Relaxed point defects in Li2ZnW2O8 (P-1)

Each is one defect in a periodic cell, named by the atoms that it adds and removes. Nearby atoms may have rearranged, and its site needn't be the most stable one. Unless it was free, the lattice is the bulk crystal's, which may come from another functional.

One O vacancy (Li16O63W16Zn8), relaxed in r2SCAN+U:
103
Lattice="-5.2545 8.0061 -5.3043 -0.4615 18.2019 -5.207 9.6376 -1.9878 -5.5471" pbc="T T T"
Li 4.014 19.995 -14.73
O 3.197 21.476 -13.594
O 5.011 18.845 -13.125
W 4.238 13.081 -12.564
O 3.109 16.802 -12.604
W 1.629 18.185 -12.547
W 6.605 18.183 -12.514
O 0.724 21.903 -12.42
W -0.824 23.189 -12.379
Li 1.893 15.22 -11.997
Li 4.195 20.344 -12.032
O 4.937 14.493 -11.763
O 2.38 19.548 -11.705
O 3.587 12.101 -11.178
O 0.981 17.135 -11.211
O 5.964 17.194 -11.127
O -1.491 22.228 -10.992
Zn 1.894 11.056 -10.724
Zn 4.331 16.117 -10.618
Zn -3.179 21.141 -10.559
O 5.252 9.984 -10.398
O 7.53 15.124 -10.311
O 2.627 15.109 -10.247
O 0.059 20.135 -10.191
O 3.908 7.554 -9.679
O 1.223 12.743 -9.697
O 6.145 12.773 -9.724
O 3.622 17.811 -9.677
O -1.313 17.755 -9.614
O -3.83 22.773 -9.507
Li 2.058 6.872 -9.432
Li 1.816 17.01 -9.367
Li -0.552 11.9 -9.346
Li 4.35 12.031 -9.344
Li -3.099 16.957 -9.259
O 5.473 5.265 -9.033
W 4.39 9.154 -9.043
O 7.799 10.409 -9.001
O 2.895 10.492 -8.897
W 1.936 14.13 -8.872
W 6.876 14.163 -8.92
O 0.399 15.415 -8.86
O 5.322 15.446 -8.881
W -0.592 19.151 -8.809
O -2.154 20.438 -8.759
O 1.14 8.331 -8.332
O -1.393 13.392 -8.232
O 3.513 13.446 -8.232
O 0.988 18.462 -8.205
O -3.967 18.407 -8.138
O 2.986 5.703 -7.859
O 7.913 5.752 -7.894
O 0.441 10.759 -7.779
O 5.314 10.884 -7.844
O -2.073 15.825 -7.704
O 2.861 15.876 -7.712
O 6.124 3.737 -7.253
W 4.574 5.041 -7.241
O -1.332 8.731 -7.17
O 3.54 8.823 -7.174
W -2.876 10.032 -7.137
W 2.029 10.105 -7.12
O -3.848 13.798 -7.063
O 1.051 13.855 -7.085
W -0.496 15.148 -7.067
O -1.48 18.88 -7.009
Li 2.144 7.209 -6.769
Li -0.372 12.237 -6.663
Li 4.491 12.31 -6.673
Li -2.909 17.283 -6.562
Li 2.016 17.341 -6.617
O 7.797 1.366 -6.489
O 5.308 6.47 -6.495
O 0.373 6.39 -6.387
O -2.14 11.426 -6.352
O 2.721 11.506 -6.289
O 0.227 16.542 -6.26
O 3.916 4.083 -5.845
O -3.514 9.035 -5.758
O 1.343 9.126 -5.745
O -1.161 14.179 -5.681
Zn 2.217 3.003 -5.424
Zn 4.566 8.118 -5.442
Zn -5.22 8.003 -5.309
Zn -0.296 8.031 -5.345
Zn -2.816 13.109 -5.278
O 5.465 1.987 -5.03
O 2.94 7.024 -4.957
O -1.971 6.951 -4.885
O 0.37 12.08 -4.836
O 1.565 4.649 -4.353
O -1.01 9.687 -4.292
Li -0.209 3.833 -3.997
Li -2.691 8.7 -4.047
W 4.813 0.999 -3.651
O 3.249 2.282 -3.631
W 2.283 6.058 -3.567
W -2.633 5.962 -3.5
O 0.73 7.335 -3.52
W -0.286 11.075 -3.47
O -1.053 5.292 -2.868
O 0.785 2.698 -2.442
Li -0.038 4.155 -1.303
